Relaxed crystal structures

SnGe2O6 (C2/c), relaxed in HSE06:
{"group": "C2/c", "cell": {"a": 10.044, "b": 9.067, "c": 5.624, "beta": 109.48}, "sites": [["Sn", "4e", 0, 0.1011, 0.25], ["Ge", "8f", 0.1998, 0.413, 0.2481], ["O", "8f", 0.1118, 0.0687, 0.634], ["O", "8f", 0.1338, 0.4993, 0.4598], ["O", "8f", 0.151, 0.2302, 0.2162]]}

Tm2Sn2O7 (Fd-3m), relaxed in HSE06:
{"group": "Fd-3m", "origin": 2, "cell": {"a": 10.289}, "sites": [["Tm", "16c", 0, 0, 0], ["Sn", "16d", 0.5, 0.5, 0.5], ["O", "8a", 0.125, 0.125, 0.125], ["O", "48f", 0.4103, 0.125, 0.125]]}

Na2SnO3 (C2/c), relaxed in HSE06:
{"group": "C2/c", "cell": {"a": 5.529, "b": 9.587, "c": 11.082, "beta": 99.8}, "sites": [["Na", "4c", 0.25, 0.25, 0], ["Na", "4e", 0, 0.5855, 0.25], ["Na", "8f", 0.2379, 0.4209, 0.4998], ["Sn", "4e", 0, 0.2514, 0.25], ["Sn", "4e", 0, 0.9187, 0.25], ["O", "8f", 0.0938, 0.085, 0.145], ["O", "8f", 0.1484, 0.4001, 0.1438], ["O", "8f", 0.1501, 0.2291, 0.6455]]}
